Relaxed structures from a DFT study of TiP2 (Pnma)

They can include metastable forms and reference structures, such as a clean host or a free molecule. Learned potentials proposed many of the starting structures, and made any amorphous part.

A crystal (TiP2), relaxed in rev-vdW-DF2:
{"group": "Pnma", "cell": {"a": 6.175, "b": 3.351, "c": 8.252}, "sites": [["P", "4c", 0.0841, 0.75, 0.3622], ["P", "4c", 0.1219, 0.75, 0.9597], ["Ti", "4c", 0.2346, 0.75, 0.6663]]}
